Relaxed structures: Cs8In4SeCl19

A second Se atom was put on Cl sites at different distances from the first, in Se-doped Cs2InCl5. All runs used one cell of 32 atoms, in which the atoms and the lattice relaxed.

Cs8In4SeCl19 (I4/mmm), spin-polarized, relaxed in r2SCAN:
{"group": "I4/mmm", "cell": {"a": 10.601, "c": 20.894}, "sites": [["Cl", "2b", 0, 0, 0.5], ["Cl", "4e", 0, 0, 0.2513], ["Cl", "16n", 0, 0.2351, 0.3757], ["Cl", "16n", 0, 0.2371, 0.1279], ["Cs", "8f", 0.25, 0.25, 0.25], ["Cs", "8h", 0.2467, 0.2467, 0.5], ["In", "4e", 0, 0, 0.1277], ["In", "4e", 0, 0, 0.3755], ["Se", "2a", 0, 0, 0]]}

Cs8In4SeCl19 (I4/mmm), spin-polarized, relaxed in PBEsol:
{"group": "I4/mmm", "cell": {"a": 10.443, "c": 20.72}, "sites": [["Cl", "2b", 0, 0, 0.5], ["Cl", "4e", 0, 0, 0.2513], ["Cl", "16n", 0, 0.2379, 0.3758], ["Cl", "16n", 0, 0.2398, 0.1278], ["Cs", "8f", 0.25, 0.25, 0.25], ["Cs", "8h", 0.2467, 0.2467, 0.5], ["In", "4e", 0, 0, 0.1276], ["In", "4e", 0, 0, 0.3755], ["Se", "2a", 0, 0, 0]]}

Cs4In2SeCl9 (Cm), close pair, relaxed in r2SCAN:
{"group": "Cm", "cell": {"a": 22.865, "b": 11.158, "c": 10.469, "beta": 114.6}, "sites": [["Cl", "2a", 0.005, 0.5, 0.2574], ["Cl", "2a", 0.127, 0.5, 0.6086], ["Cl", "2a", 0.2239, 0.5, 0.979], ["Cl", "2a", 0.2471, 0, 0.016], ["Cl", "2a", 0.2481, 0, 0.4978], ["Cl", "2a", 0.2728, 0.5, 0.5586], ["Cl", "2a", 0.3708, 0.5, 0.9621], ["Cl", "2a", 0.376, 0, 0.374], ["Cl", "2a", 0.4786, 0.5, 0.7322], ["Cl", "2a", 0.4991, 0, 0.728], ["Cl", "4b", 0.0019, 0.2754, 0.4909], ["Cl", "4b", 0.2514, 0.2761, 0.7662], ["Cl", "4b", 0.2581, 0.2268, 0.2629], ["Cl", "4b", 0.4818, 0.2722, 0.964], ["Cs", "4b", 0.1166, 0.2525, 0.8637], ["Cs", "4b", 0.1391, 0.275, 0.3851], ["Cs", "4b", 0.373, 0.2374, 0.6157], ["Cs", "4b", 0.3736, 0.2214, 0.1224], ["In", "2a", 0.0012, 0.5, 0.4925], ["In", "2a", 0.2466, 0, 0.2582], ["In", "2a", 0.2508, 0.5, 0.7732], ["In", "2a", 0.4835, 0.5, 0.9709], ["Se", "2a", 0.0568, 0, 0.2407], ["Se", "2a", 0.1214, 0, 0.1086]]}

Cs4In2SeCl9 (Cm), close pair, relaxed in PBEsol:
{"group": "Cm", "cell": {"a": 22.513, "b": 11.061, "c": 10.368, "beta": 113.94}, "sites": [["Cl", "2a", 0.0065, 0.5, 0.2554], ["Cl", "2a", 0.1282, 0.5, 0.6019], ["Cl", "2a", 0.2169, 0.5, 0.9752], ["Cl", "2a", 0.2454, 0, 0.4972], ["Cl", "2a", 0.2502, 0, 0.016], ["Cl", "2a", 0.2775, 0.5, 0.5664], ["Cl", "2a", 0.3692, 0.5, 0.9774], ["Cl", "2a", 0.3767, 0, 0.377], ["Cl", "2a", 0.4778, 0.5, 0.7309], ["Cl", "2a", 0.4993, 0, 0.7281], ["Cl", "4b", 0.0027, 0.2739, 0.4901], ["Cl", "4b", 0.2519, 0.2749, 0.7701], ["Cl", "4b", 0.26, 0.2278, 0.2665], ["Cl", "4b", 0.4785, 0.2713, 0.959], ["Cs", "4b", 0.1137, 0.2536, 0.8585], ["Cs", "4b", 0.1413, 0.2713, 0.3902], ["Cs", "4b", 0.373, 0.236, 0.6142], ["Cs", "4b", 0.3744, 0.2163, 0.124], ["In", "2a", 0.0024, 0.5, 0.4917], ["In", "2a", 0.2468, 0, 0.2579], ["In", "2a", 0.2514, 0.5, 0.7779], ["In", "2a", 0.4801, 0.5, 0.9687], ["Se", "2a", 0.058, 0, 0.2342], ["Se", "2a", 0.1229, 0, 0.0986]]}

Cs4In2SeCl9 (I4/mmm), middle pair, spin-polarized, relaxed in r2SCAN:
{"group": "I4/mmm", "cell": {"a": 10.66, "c": 21.0}, "sites": [["Cl", "4e", 0, 0, 0.3763], ["Cl", "8i", 0, 0.2373, 0], ["Cl", "8j", 0, 0.2339, 0.5], ["Cl", "16n", 0, 0.2356, 0.2535], ["Cs", "16m", 0.2462, 0.2462, 0.375], ["In", "2a", 0, 0, 0], ["In", "2b", 0, 0, 0.5], ["In", "4e", 0, 0, 0.2528], ["Se", "4e", 0, 0, 0.1255]]}

Cs4In2SeCl9 (I4/mmm), middle pair, spin-polarized, relaxed in PBEsol:
{"group": "I4/mmm", "cell": {"a": 10.502, "c": 20.822}, "sites": [["Cl", "4e", 0, 0, 0.3762], ["Cl", "8i", 0, 0.2399, 0], ["Cl", "8j", 0, 0.2366, 0.5], ["Cl", "16n", 0, 0.2383, 0.2535], ["Cs", "16m", 0.2461, 0.2461, 0.3749], ["In", "2a", 0, 0, 0], ["In", "2b", 0, 0, 0.5], ["In", "4e", 0, 0, 0.2527], ["Se", "4e", 0, 0, 0.1254]]}

Cs4In2SeCl9 (Cm), far pair, spin-polarized, relaxed in r2SCAN:
{"group": "Cm", "cell": {"a": 23.384, "b": 10.78, "c": 10.375, "beta": 115.88}, "sites": [["Cl", "2a", 0.0003, 0, 0.7523], ["Cl", "2a", 0.0029, 0.5, 0.259], ["Cl", "2a", 0.0072, 0, 0.242], ["Cl", "2a", 0.123, 0.5, 0.6228], ["Cl", "2a", 0.2421, 0, 0.0026], ["Cl", "2a", 0.2505, 0.5, 0.5248], ["Cl", "2a", 0.2518, 0, 0.4925], ["Cl", "2a", 0.3759, 0, 0.3639], ["Cl", "2a", 0.376, 0.5, 0.8757], ["Cl", "2a", 0.4955, 0, 0.7318], ["Cl", "4b", 0.2491, 0.2653, 0.7617], ["Cl", "4b", 0.2574, 0.2345, 0.2547], ["Cl", "4b", 0.4943, 0.266, 0.9887], ["Cl", "4b", 0.4996, 0.2318, 0.4957], ["Cs", "4b", 0.1177, 0.2527, 0.8651], ["Cs", "4b", 0.1278, 0.2581, 0.378], ["Cs", "4b", 0.3736, 0.2509, 0.6232], ["Cs", "4b", 0.3802, 0.2457, 0.1266], ["In", "2a", 0.0002, 0.5, 0.4968], ["In", "2a", 0.2497, 0.5, 0.7639], ["In", "2a", 0.2527, 0, 0.2527], ["In", "2a", 0.4978, 0.5, 0.9911], ["Se", "2a", 0.1253, 0, 0.1255], ["Se", "2a", 0.2495, 0.5, 0.0148]]}

Cs4In2SeCl9 (Cm), far pair, spin-polarized, relaxed in PBEsol:
{"group": "Cm", "cell": {"a": 23.112, "b": 10.688, "c": 10.191, "beta": 115.84}, "sites": [["Cl", "2a", 0.0099, 0, 0.2443], ["Cl", "2a", 0.0104, 0.5, 0.2595], ["Cl", "2a", 0.1218, 0.5, 0.637], ["Cl", "2a", 0.2197, 0, 0.9861], ["Cl", "2a", 0.2478, 0.5, 0.5271], ["Cl", "2a", 0.2646, 0, 0.5092], ["Cl", "2a", 0.3744, 0, 0.3191], ["Cl", "2a", 0.3768, 0.5, 0.875], ["Cl", "2a", 0.4844, 0, 0.7169], ["Cl", "2a", 0.499, 0.5, 0.7423], ["Cl", "4b", 0.2494, 0.2636, 0.7695], ["Cl", "4b", 0.2596, 0.2361, 0.2537], ["Cl", "4b", 0.4947, 0.2648, 0.9857], ["Cl", "4b", 0.4986, 0.2332, 0.4923], ["Cs", "4b", 0.1154, 0.2557, 0.8684], ["Cs", "4b", 0.1297, 0.2572, 0.3853], ["Cs", "4b", 0.3737, 0.2568, 0.6229], ["Cs", "4b", 0.3841, 0.2594, 0.1272], ["In", "2a", 0.0003, 0, 0.9873], ["In", "2a", 0.2493, 0.5, 0.7724], ["In", "2a", 0.2545, 0, 0.2576], ["In", "2a", 0.4984, 0, 0.4899], ["Se", "2a", 0.1269, 0, 0.138], ["Se", "2a", 0.2513, 0.5, 0.0284]]}
